Relaxed point defects in C (Fd-3m)

Each is one defect in a periodic cell, named by the atoms that it adds and removes. Nearby atoms may have rearranged, and its site needn't be the most stable one. Unless it was free, the lattice is the bulk crystal's, which may come from another functional.

Fe in place of one C atom (C127Fe, charge -2, atomic moments summing to 1.5 μB), loosely relaxed in r2SCAN:
128
Lattice="7.1207 -7.1207 0 7.1207 0 7.1207 0 -7.1207 7.1207" pbc="T T T"
C 4.879 -3.99 1.327
C 3.136 -2.246 1.329
C 6.55 -5.705 1.419
C 1.474 -0.588 1.483
C 7.588 -8.478 2.249
C 5.758 -6.661 2.24
C 4 -4.895 2.226
C 2.226 -3.12 2.228
C 6.678 -7.566 3.111
C 4.879 -5.794 3.13
C 8.454 -5.791 3.11
C 3.114 -4.008 3.113
C 6.679 -3.995 3.125
C 1.328 -2.246 3.136
C 4.899 -2.224 3.113
C 3.137 -0.439 3.137
C 7.574 -10.235 4.004
C 5.787 -8.453 4.005
C 9.347 -8.459 4.01
C 4.006 -6.67 4
C 7.563 -6.676 4.001
C 2.225 -4.892 4
C 5.78 -4.895 4.006
C 4.005 -3.115 4.004
C 6.677 -9.347 4.894
C 4.895 -7.565 4.893
C 8.455 -7.566 4.894
C 3.138 -5.792 4.872
C 6.675 -5.785 4.893
C 10.234 -5.786 4.893
C 1.327 -3.982 4.872
C 4.898 -4.006 4.896
C 8.454 -4.004 4.894
C 3.114 -2.223 4.897
C 6.679 -2.235 4.885
C 4.878 -0.437 4.878
C 7.589 -11.992 5.759
C 5.787 -10.237 5.787
C 9.346 -10.231 5.782
C 4.004 -8.451 5.789
C 7.563 -8.456 5.785
C 11.12 -8.457 5.784
C 5.784 -6.675 5.784
C 9.341 -6.676 5.784
C 2.251 -6.649 5.758
C 4.009 -4.892 5.782
C 7.562 -4.894 5.784
C 5.78 -3.116 5.785
C 1.474 -5.642 6.526
C 6.55 -0.524 6.59
C 6.679 -11.132 6.674
C 4.895 -9.347 6.674
C 8.454 -9.346 6.675
C 3.114 -7.563 6.676
C 6.675 -7.566 6.675
C 10.234 -7.565 6.675
C 4.896 -5.785 6.674
C 8.455 -5.784 6.674
C 12.011 -5.786 6.675
C 3.137 -3.983 6.681
C 6.675 -4.002 6.675
C 10.234 -4.003 6.675
C 4.88 -2.24 6.683
C 8.454 -2.218 6.681
C 9.371 -11.992 7.538
Fe 7.624 -13.796 7.564
C 5.758 -12.001 7.58
C 4.005 -10.239 7.57
C 7.563 -10.241 7.563
C 11.127 -10.231 7.56
C 2.25 -8.479 7.59
C 5.783 -8.457 7.565
C 9.342 -8.456 7.564
C 12.88 -8.469 7.55
C 4.002 -6.675 7.565
C 7.563 -6.675 7.565
C 11.121 -6.675 7.565
C 5.784 -4.894 7.564
C 9.342 -4.894 7.565
C 7.563 -3.11 7.566
C 8.454 -11.132 8.448
C 6.676 -9.347 8.454
C 10.234 -9.347 8.455
C 4.897 -7.565 8.454
C 8.455 -7.566 8.455
C 12.01 -7.565 8.455
C 3.114 -5.787 8.453
C 6.675 -5.785 8.455
C 10.234 -5.785 8.455
C 4.895 -4.003 8.455
C 8.455 -4.004 8.455
C 6.679 -2.219 8.455
C 11.124 -12.02 9.341
C 5.782 -10.234 9.344
C 9.339 -10.239 9.342
C 12.908 -10.234 9.342
C 4.01 -8.458 9.348
C 7.563 -8.457 9.346
C 11.12 -8.453 9.343
C 5.783 -6.675 9.346
C 9.341 -6.675 9.345
C 7.564 -4.895 9.345
C 9.371 -13.821 9.371
C 7.545 -12.009 9.353
C 10.234 -11.128 10.234
C 8.455 -9.347 10.236
C 12.016 -9.344 10.233
C 6.676 -7.564 10.236
C 10.234 -7.565 10.236
C 4.895 -5.784 10.237
C 8.454 -5.785 10.235
C 6.677 -4.004 10.236
C 11.126 -13.802 11.129
C 9.339 -12.019 11.123
C 12.907 -12.018 11.126
C 7.558 -10.235 11.125
C 11.123 -10.235 11.125
C 5.781 -8.455 11.123
C 9.339 -8.452 11.128
C 7.563 -6.674 11.13
C 12.016 -11.127 12.016
C 10.234 -9.344 12.017
C 8.455 -7.559 12.02
C 6.678 -5.784 12.02
C 12.878 -13.811 12.888
C 11.12 -12.018 12.908
C 9.339 -10.232 12.909
C 7.545 -8.462 12.896

Fe in place of one C atom (C127Fe, charge -4, atomic moments summing to 1.7 μB), loosely relaxed in r2SCAN:
128
Lattice="7.1207 -7.1207 0 7.1207 0 7.1207 0 -7.1207 7.1207" pbc="T T T"
C 4.876 -3.988 1.328
C 3.136 -2.244 1.327
C 6.547 -5.673 1.454
C 1.465 -0.586 1.481
C 7.587 -8.469 2.241
C 5.764 -6.652 2.24
C 4.001 -4.897 2.225
C 2.224 -3.116 2.23
C 6.681 -7.561 3.105
C 4.875 -5.792 3.134
C 8.453 -5.789 3.11
C 3.112 -4.005 3.113
C 6.681 -3.987 3.133
C 1.33 -2.251 3.137
C 4.899 -2.225 3.111
C 3.138 -0.435 3.137
C 7.582 -10.236 4.004
C 5.788 -8.453 4.004
C 9.346 -8.459 4.008
C 4.006 -6.666 4.002
C 7.566 -6.676 4
C 2.225 -4.891 4.001
C 5.78 -4.893 4.009
C 4.002 -3.115 4.005
C 6.677 -9.348 4.895
C 4.894 -7.566 4.894
C 8.454 -7.564 4.897
C 3.138 -5.794 4.872
C 6.675 -5.786 4.893
C 10.237 -5.786 4.895
C 1.33 -3.978 4.872
C 4.899 -4.005 4.898
C 8.459 -4.004 4.894
C 3.112 -2.225 4.896
C 6.681 -2.242 4.876
C 4.875 -0.437 4.875
C 7.586 -12.002 5.769
C 5.79 -10.236 5.787
C 9.344 -10.234 5.779
C 4.004 -8.45 5.788
C 7.566 -8.455 5.787
C 11.122 -8.453 5.784
C 5.782 -6.674 5.784
C 9.345 -6.678 5.782
C 2.239 -6.65 5.76
C 4.006 -4.893 5.782
C 7.564 -4.895 5.784
C 5.78 -3.118 5.782
C 1.466 -5.643 6.527
C 6.547 -0.557 6.555
C 6.681 -11.137 6.678
C 4.894 -9.347 6.674
C 8.453 -9.345 6.677
C 3.105 -7.562 6.677
C 6.675 -7.565 6.675
C 10.238 -7.566 6.674
C 4.893 -5.786 6.675
C 8.457 -5.782 6.673
C 12.019 -5.787 6.677
C 3.136 -3.985 6.683
C 6.675 -4.003 6.674
C 10.238 -4.007 6.675
C 4.876 -2.242 6.68
C 8.455 -2.218 6.677
C 9.361 -11.994 7.54
C 12.886 -8.467 7.542
Fe 7.605 -13.795 7.565
C 5.765 -12.005 7.588
C 4.005 -10.238 7.572
C 7.564 -10.241 7.565
C 11.126 -10.233 7.558
C 2.24 -8.477 7.59
C 5.784 -8.458 7.565
C 9.344 -8.456 7.565
C 3.993 -6.675 7.565
C 7.562 -6.675 7.565
C 11.126 -6.675 7.565
C 5.783 -4.892 7.564
C 9.343 -4.894 7.564
C 7.565 -3.109 7.564
C 8.455 -11.132 8.453
C 6.675 -9.348 8.455
C 10.238 -9.344 8.454
C 4.893 -7.565 8.455
C 8.457 -7.568 8.456
C 12.019 -7.564 8.453
C 3.105 -5.788 8.453
C 6.675 -5.785 8.454
C 10.238 -5.784 8.456
C 4.894 -4.003 8.455
C 8.453 -4.005 8.453
C 6.681 -2.213 8.451
C 11.125 -12.02 9.342
C 5.78 -10.232 9.348
C 9.34 -10.237 9.342
C 12.91 -10.235 9.342
C 4.006 -8.457 9.348
C 7.565 -8.456 9.346
C 11.124 -8.451 9.341
C 5.783 -6.677 9.346
C 9.345 -6.673 9.347
C 7.566 -4.896 9.343
C 9.36 -13.821 9.37
C 7.54 -12.001 9.364
C 10.234 -11.128 10.233
C 8.459 -9.346 10.235
C 12.019 -9.343 10.234
C 6.675 -7.564 10.237
C 10.238 -7.564 10.234
C 4.894 -5.785 10.235
C 8.455 -5.787 10.233
C 6.677 -4.003 10.235
C 11.127 -13.805 11.128
C 9.339 -12.019 11.125
C 12.908 -12.018 11.126
C 7.564 -10.235 11.125
C 11.125 -10.236 11.125
C 5.78 -8.457 11.121
C 9.339 -8.452 11.125
C 7.566 -6.674 11.129
C 12.02 -11.128 12.016
C 10.234 -9.343 12.017
C 8.453 -7.561 12.019
C 6.681 -5.789 12.025
C 12.885 -13.818 12.89
C 11.124 -12.02 12.909
C 9.34 -10.234 12.908
C 7.541 -8.47 12.887

Fe in place of one C atom (C127Fe, charge -3, atomic moments summing to 2.2 μB), relaxed in r2SCAN:
128
Lattice="7.1207 -7.1207 0 7.1207 0 7.1207 0 -7.1207 7.1207" pbc="T T T"
C 4.877 -3.986 1.327
C 3.135 -2.244 1.326
C 6.545 -5.665 1.456
C 1.467 -0.58 1.472
C 7.589 -8.473 2.242
C 5.765 -6.652 2.24
C 4 -4.893 2.227
C 2.224 -3.118 2.227
C 6.679 -7.562 3.107
C 4.877 -5.793 3.133
C 8.455 -5.787 3.11
C 3.113 -4.007 3.112
C 6.683 -3.987 3.131
C 1.327 -2.245 3.134
C 4.898 -2.223 3.112
C 3.136 -0.436 3.134
C 7.576 -10.235 4.004
C 5.788 -8.451 4.003
C 9.346 -8.458 4.008
C 4.004 -6.668 4.002
C 7.564 -6.674 3.999
C 2.225 -4.892 4.002
C 5.78 -4.893 4.007
C 4.004 -3.115 4.005
C 6.678 -9.346 4.894
C 4.895 -7.565 4.893
C 8.455 -7.564 4.893
C 3.136 -5.794 4.875
C 6.676 -5.785 4.893
C 10.237 -5.787 4.894
C 1.327 -3.984 4.874
C 4.897 -4.007 4.897
C 8.457 -4.003 4.893
C 3.113 -2.223 4.897
C 6.683 -2.242 4.878
C 4.876 -0.437 4.876
C 7.59 -11.998 5.766
C 5.789 -10.237 5.789
C 9.345 -10.233 5.782
C 4.003 -8.45 5.79
C 7.565 -8.455 5.785
C 11.121 -8.457 5.782
C 5.783 -6.674 5.784
C 9.344 -6.676 5.784
C 2.241 -6.648 5.764
C 4.006 -4.893 5.783
C 7.564 -4.894 5.784
C 5.78 -3.118 5.783
C 1.467 -5.649 6.537
C 6.545 -0.564 6.553
C 6.68 -11.134 6.678
C 4.895 -9.347 6.674
C 8.455 -9.346 6.676
C 3.109 -7.563 6.677
C 6.675 -7.566 6.675
C 10.237 -7.565 6.675
C 4.894 -5.785 6.675
C 8.456 -5.783 6.673
C 12.02 -5.787 6.677
C 3.135 -3.985 6.683
C 6.676 -4.003 6.675
C 10.238 -4.004 6.675
C 4.877 -2.243 6.682
C 8.455 -2.22 6.677
C 9.363 -11.996 7.538
C 12.886 -8.47 7.541
Fe 7.588 -13.796 7.565
C 5.765 -12 7.589
C 4.004 -10.238 7.572
C 7.564 -10.241 7.565
C 11.125 -10.233 7.558
C 2.242 -8.476 7.591
C 5.783 -8.457 7.565
C 9.344 -8.455 7.564
C 3.998 -6.675 7.565
C 7.564 -6.675 7.565
C 11.128 -6.675 7.565
C 5.783 -4.894 7.564
C 9.344 -4.895 7.565
C 7.564 -3.11 7.564
C 8.455 -11.131 8.452
C 6.676 -9.347 8.455
C 10.237 -9.346 8.454
C 4.894 -7.565 8.455
C 8.456 -7.567 8.457
C 12.02 -7.563 8.453
C 3.109 -5.788 8.452
C 6.675 -5.785 8.455
C 10.237 -5.785 8.455
C 4.895 -4.004 8.455
C 8.455 -4.004 8.454
C 6.68 -2.217 8.451
C 11.123 -12.021 9.34
C 5.781 -10.233 9.347
C 9.339 -10.238 9.34
C 12.91 -10.234 9.34
C 4.007 -8.457 9.347
C 7.564 -8.456 9.346
C 11.126 -8.451 9.34
C 5.783 -6.676 9.346
C 9.344 -6.674 9.345
C 7.565 -4.895 9.344
C 9.362 -13.822 9.365
C 7.54 -11.999 9.362
C 10.235 -11.127 10.233
C 8.458 -9.347 10.237
C 12.019 -9.343 10.233
C 6.676 -7.565 10.237
C 10.237 -7.564 10.236
C 4.894 -5.785 10.237
C 8.455 -5.786 10.236
C 6.677 -4.004 10.236
C 11.125 -13.804 11.127
C 9.34 -12.02 11.123
C 12.909 -12.02 11.127
C 7.562 -10.235 11.125
C 11.126 -10.235 11.125
C 5.78 -8.457 11.122
C 9.339 -8.451 11.127
C 7.564 -6.676 11.131
C 12.019 -11.127 12.017
C 10.235 -9.344 12.017
C 8.455 -7.562 12.02
C 6.68 -5.788 12.023
C 12.886 -13.819 12.889
C 11.126 -12.02 12.91
C 9.339 -10.233 12.91
C 7.54 -8.471 12.888

Fe in place of one C atom (C127Fe, charge +1, atomic moments summing to 1 μB), relaxed in r2SCAN:
128
Lattice="7.1207 -7.1207 0 7.1207 0 7.1207 0 -7.1207 7.1207" pbc="T T T"
C 4.874 -3.982 1.338
C 3.133 -2.241 1.337
C 1.456 -0.554 1.436
C 6.551 -5.649 1.458
C 7.57 -8.477 2.241
C 5.761 -6.672 2.244
C 3.996 -4.892 2.226
C 2.226 -3.12 2.226
C 6.679 -7.564 3.12
C 4.878 -5.782 3.13
C 8.457 -5.787 3.121
C 3.113 -4.005 3.116
C 6.671 -3.986 3.131
C 1.336 -2.239 3.127
C 4.896 -2.223 3.115
C 3.132 -0.447 3.128
C 7.565 -10.235 4.004
C 5.785 -8.455 4.005
C 9.345 -8.457 4.007
C 4.004 -6.676 4.005
C 7.565 -6.675 4.007
C 2.225 -4.894 4.002
C 5.782 -4.894 4.009
C 4.004 -3.115 4.004
C 6.677 -9.343 4.894
C 4.899 -7.565 4.894
C 8.457 -7.565 4.896
C 3.132 -5.783 4.881
C 6.676 -5.785 4.896
C 10.235 -5.786 4.895
C 1.336 -3.99 4.882
C 4.896 -4.007 4.894
C 8.457 -4.007 4.895
C 3.113 -2.224 4.893
C 6.671 -2.244 4.878
C 4.878 -0.447 4.879
C 7.57 -11.994 5.768
C 5.784 -10.231 5.783
C 9.346 -10.23 5.783
C 4.009 -8.456 5.782
C 7.565 -8.454 5.785
C 11.117 -8.458 5.783
C 2.249 -6.674 5.767
C 5.786 -6.675 5.785
C 9.344 -6.675 5.785
C 4.011 -4.893 5.784
C 7.565 -4.897 5.785
C 5.781 -3.124 5.783
C 1.456 -5.676 6.573
C 6.551 -0.581 6.551
C 6.676 -11.113 6.676
C 4.898 -9.344 6.675
C 8.457 -9.342 6.674
C 3.129 -7.567 6.675
C 6.677 -7.564 6.675
C 10.232 -7.566 6.674
C 4.9 -5.785 6.674
C 8.456 -5.786 6.675
C 12.005 -5.784 6.678
C 3.133 -3.988 6.672
C 6.676 -4.009 6.674
C 10.236 -4.006 6.675
C 4.874 -2.247 6.671
C 8.459 -2.237 6.677
Fe 7.527 -13.796 7.564
C 5.754 -11.983 7.569
C 9.373 -11.991 7.562
C 4.003 -10.234 7.563
C 7.565 -10.229 7.565
C 11.124 -10.237 7.566
C 2.253 -8.481 7.567
C 5.786 -8.454 7.564
C 9.344 -8.454 7.565
C 12.875 -8.488 7.56
C 4.011 -6.675 7.565
C 7.565 -6.675 7.565
C 11.119 -6.675 7.565
C 5.786 -4.897 7.565
C 9.344 -4.896 7.564
C 7.565 -3.122 7.565
C 8.459 -11.114 8.453
C 6.676 -9.341 8.456
C 10.236 -9.344 8.454
C 4.9 -7.565 8.455
C 8.456 -7.564 8.455
C 12.005 -7.566 8.452
C 3.129 -5.784 8.454
C 6.677 -5.786 8.455
C 10.232 -5.785 8.456
C 4.898 -4.006 8.455
C 8.457 -4.009 8.456
C 6.676 -2.237 8.453
C 11.13 -12.015 9.347
C 5.781 -10.227 9.347
C 9.347 -10.231 9.346
C 12.905 -10.239 9.347
C 4.011 -8.457 9.346
C 7.565 -8.453 9.345
C 11.122 -8.456 9.346
C 5.786 -6.675 9.345
C 9.343 -6.675 9.345
C 7.565 -4.897 9.345
C 9.369 -13.797 9.363
C 7.568 -11.99 9.366
C 10.238 -11.126 10.235
C 8.457 -9.343 10.234
C 12.018 -9.346 10.234
C 6.676 -7.565 10.233
C 10.235 -7.565 10.234
C 4.899 -5.786 10.235
C 8.457 -5.785 10.234
C 6.678 -4.007 10.235
C 11.124 -13.795 11.125
C 9.346 -12.015 11.126
C 12.906 -12.015 11.125
C 7.568 -10.235 11.125
C 11.126 -10.235 11.125
C 5.782 -8.456 11.121
C 9.346 -8.455 11.124
C 7.565 -6.675 11.123
C 12.017 -11.125 12.016
C 10.237 -9.345 12.015
C 8.457 -7.564 12.009
C 6.679 -5.787 12.01
C 12.882 -13.799 12.885
C 11.122 -12.015 12.904
C 9.347 -10.239 12.904
C 7.568 -8.481 12.885

Fe in place of one C atom (C279Fe), relaxed in r2SCAN:
280
Lattice="0 -7.1207 10.681 -7.1207 -10.681 0 10.681 0 -7.1207" pbc="T T T"
Fe 4.003 -10.237 -6.676
C 9.319 -1.362 -6.685
C 4.894 -7.558 -5.786
C 6.677 -5.782 -5.785
C 8.454 -4.008 -5.785
C 8.448 -0.445 -5.786
C 3.004 -9.235 -5.675
C 2.198 -10.227 -4.869
C 3.996 -8.429 -4.869
C 5.784 -6.673 -4.896
C 7.565 -4.895 -4.894
C 5.783 -3.116 -4.895
C 9.346 -3.118 -4.895
C 7.563 -1.336 -4.896
C 3.115 -11.126 -3.998
C 1.313 -9.344 -3.983
C 4.894 -9.346 -3.998
C 6.674 -7.566 -4.007
C 3.113 -7.543 -3.983
C 4.895 -5.781 -4.003
C 6.675 -4.004 -4.005
C 4.894 -2.225 -4.005
C 8.457 -2.224 -4.007
C 6.673 -0.446 -4.004
C 2.225 -12.016 -3.113
C 0.434 -10.235 -3.104
C 4.005 -10.236 -3.113
C 2.221 -8.451 -3.105
C 5.785 -8.455 -3.114
C 0.444 -6.674 -3.113
C 4.004 -6.664 -3.105
C 7.564 -6.676 -3.117
C 2.225 -4.893 -3.114
C 5.785 -4.893 -3.115
C 4.004 -3.114 -3.114
C 7.567 -3.114 -3.117
C 5.786 -1.337 -3.115
C 3.114 -12.908 -2.223
C -2.222 -11.126 -2.226
C 1.332 -11.126 -2.221
C 4.895 -11.125 -2.223
C -0.45 -9.345 -2.219
C 3.114 -9.345 -2.222
C 1.333 -7.563 -2.22
C 4.894 -7.563 -2.223
C -0.445 -5.785 -2.224
C 3.115 -5.78 -2.219
C 6.674 -5.785 -2.227
C 1.336 -4.007 -2.226
C 4.896 -4.003 -2.224
C 8.455 -4.005 -2.227
C 3.115 -2.223 -2.224
C 6.677 -2.225 -2.225
C 2.224 -13.797 -1.336
C 0.444 -12.017 -1.333
C 4.005 -12.014 -1.337
C -1.336 -10.236 -1.333
C 2.223 -10.235 -1.334
C 5.785 -10.235 -1.335
C -3.106 -8.452 -1.338
C 0.444 -8.454 -1.332
C 4.003 -8.454 -1.334
C 7.564 -8.456 -1.338
C -1.333 -6.674 -1.335
C 2.224 -6.673 -1.331
C 5.783 -6.675 -1.337
C 0.446 -4.896 -1.335
C 4.006 -4.894 -1.333
C 7.565 -4.895 -1.338
C 2.226 -3.117 -1.334
C 5.788 -3.116 -1.335
C 4.008 -1.335 -1.334
C 4.895 -12.901 -0.45
C 6.669 -7.566 -0.451
C 3.114 -14.685 -0.448
C 1.334 -12.907 -0.444
C -3.998 -11.125 -0.444
C -0.445 -11.126 -0.443
C 3.114 -11.124 -0.445
C -2.223 -9.345 -0.444
C 1.334 -9.345 -0.443
C 4.893 -9.346 -0.446
C -0.445 -7.564 -0.443
C 3.114 -7.565 -0.443
C -3.984 -7.543 -0.446
C -2.22 -5.78 -0.445
C 1.335 -5.785 -0.442
C 4.895 -5.786 -0.445
C 8.453 -5.785 -0.45
C -0.444 -4.008 -0.445
C 3.118 -4.008 -0.444
C 6.677 -4.006 -0.446
C 1.335 -2.232 -0.443
C 4.9 -2.227 -0.445
C 0.446 -13.798 0.446
C 4.005 -13.785 0.434
C -1.333 -12.017 0.446
C 2.224 -12.014 0.444
C 5.785 -12.014 0.443
C -3.113 -10.236 0.445
C 0.445 -10.235 0.446
C 4.004 -10.235 0.445
C -1.334 -8.454 0.447
C 2.224 -8.455 0.446
C 5.781 -8.457 0.443
C -4.87 -8.429 0.436
C -3.105 -6.665 0.444
C 0.446 -6.676 0.447
C 4.005 -6.676 0.445
C 7.554 -6.677 0.433
C -1.333 -4.894 0.445
C 2.227 -4.897 0.447
C 5.787 -4.897 0.444
C 9.346 -4.896 0.442
C 0.445 -3.118 0.446
C 4.016 -3.126 0.447
C 2.252 -1.362 0.455
C 1.336 -14.688 1.335
C -3.982 -12.929 1.338
C -0.443 -12.907 1.335
C 3.114 -12.902 1.332
C -2.222 -11.126 1.336
C 1.335 -11.125 1.335
C 4.893 -11.125 1.334
C -3.998 -9.346 1.335
C -0.445 -9.345 1.336
C 3.114 -9.346 1.335
C 6.67 -9.348 1.332
C -2.222 -7.563 1.336
C 1.335 -7.566 1.337
C 4.893 -7.567 1.334
C 8.433 -7.568 1.312
C -0.443 -5.785 1.336
C 3.116 -5.787 1.336
C 6.673 -5.786 1.332
C 10.236 -5.786 1.328
C 1.336 -4.009 1.336
C 4.901 -4.011 1.336
C -0.445 -2.232 1.335
C -5.674 -11.237 1.446
C 4.014 -15.55 2.198
C -1.333 -13.798 2.225
C 2.225 -13.794 2.225
C -3.105 -12.02 2.229
C 0.445 -12.015 2.225
C 4.003 -12.015 2.224
C -1.334 -10.235 2.226
C 2.225 -10.236 2.225
C 5.782 -10.238 2.224
C -3.113 -8.455 2.225
C 0.445 -8.456 2.226
C 4.004 -8.457 2.225
C 7.555 -8.46 2.221
C -1.333 -6.675 2.226
C 2.226 -6.677 2.226
C 5.784 -6.678 2.224
C 9.318 -6.685 2.197
C 0.446 -4.897 2.227
C 4.008 -4.9 2.226
C 7.564 -4.896 2.224
C 2.23 -3.126 2.23
C -6.666 -12.043 2.252
C -4.869 -10.245 2.252
C 1.328 -16.468 3.115
C -0.447 -14.685 3.114
C 3.115 -14.679 3.115
C -5.784 -12.929 3.138
C -2.222 -12.908 3.117
C 1.333 -12.903 3.114
C 4.894 -12.903 3.114
C -3.983 -11.127 3.138
C -0.444 -11.124 3.115
C 3.114 -11.125 3.115
C 6.669 -11.131 3.114
C 8.433 -9.368 3.113
C -2.222 -9.345 3.118
C 1.336 -9.345 3.115
C 4.893 -9.347 3.115
C -0.444 -7.565 3.116
C 3.115 -7.567 3.115
C 6.672 -7.567 3.114
C -2.226 -5.786 3.115
C 1.336 -5.787 3.116
C 4.896 -5.788 3.115
C -0.446 -4.01 3.118
C 3.118 -4.01 3.118
C -1.335 -15.577 4.004
C 2.198 -15.55 4.013
C -3.114 -13.799 4.006
C 0.434 -13.785 4.005
C 4.004 -13.794 4.005
C -4.892 -12.02 4.015
C -1.335 -12.014 4.006
C 2.224 -12.015 4.005
C 5.783 -12.017 4.005
C -3.105 -10.237 4.016
C 0.446 -10.235 4.004
C 4.004 -10.236 4.005
C 7.554 -10.247 4.005
C -1.334 -8.455 4.005
C 2.225 -8.456 4.005
C 5.784 -8.458 4.004
C 0.445 -6.677 4.005
C 4.005 -6.677 4.005
C 7.563 -6.676 4.005
C -1.336 -4.898 4.006
C 2.226 -4.899 4.007
C 0.446 -3.127 4.016
C -0.448 -16.467 4.894
C -2.225 -14.687 4.895
C 1.313 -14.664 4.896
C -4.003 -12.908 4.898
C -0.45 -12.901 4.895
C 3.114 -12.902 4.896
C -2.22 -11.126 4.9
C 1.335 -11.125 4.894
C 4.893 -11.126 4.896
C -4.005 -9.345 4.897
C -0.444 -9.346 4.894
C 3.115 -9.346 4.894
C 6.671 -9.349 4.896
C -2.226 -7.566 4.893
C 1.335 -7.566 4.895
C 4.896 -7.566 4.893
C -0.445 -5.787 4.896
C 3.116 -5.787 4.895
C 1.336 -4.011 4.9
C -3.114 -15.577 5.783
C 0.436 -15.573 5.789
C -4.894 -13.797 5.786
C -1.337 -13.796 5.786
C 2.221 -13.786 5.789
C -3.115 -12.017 5.788
C 0.444 -12.016 5.784
C 4.004 -12.014 5.787
C -1.333 -10.237 5.785
C 2.225 -10.236 5.784
C 0.445 -8.457 5.784
C 4.006 -8.457 5.784
C -1.337 -6.677 5.783
C 2.227 -6.677 5.784
C 5.787 -6.676 5.784
C 0.445 -4.898 5.786
C -2.22 -16.467 6.67
C -4.003 -14.685 6.673
C -0.448 -14.684 6.677
C -2.225 -12.906 6.675
C 1.333 -12.903 6.678
C -4.007 -11.125 6.675
C -0.445 -11.131 6.67
C 3.115 -11.124 6.676
C -2.228 -9.348 6.672
C 1.336 -9.348 6.672
C -0.445 -7.566 6.672
C 3.118 -7.567 6.672
C 1.335 -5.787 6.673
C -3.105 -17.356 7.555
C -4.891 -15.573 7.556
C -1.335 -15.575 7.566
C -3.114 -13.795 7.564
C -1.336 -12.019 7.565
C -3.117 -10.237 7.564
C 0.444 -10.247 7.555
C -1.339 -8.46 7.556
C 2.226 -8.456 7.563
C 0.445 -6.676 7.563
C -3.983 -16.465 8.434
C -5.785 -14.664 8.433
C -0.447 -9.368 8.433
C 1.335 -7.565 8.448
C -2.222 -14.684 8.454
C -4.004 -12.903 8.453
C -2.227 -11.129 8.453
C -4.869 -17.347 9.32
C -4.892 -13.787 9.342
C -3.116 -12.016 9.344
C -1.339 -10.245 9.342
C 0.437 -8.483 9.319
C -5.676 -16.356 10.126
C -0.557 -7.677 10.124
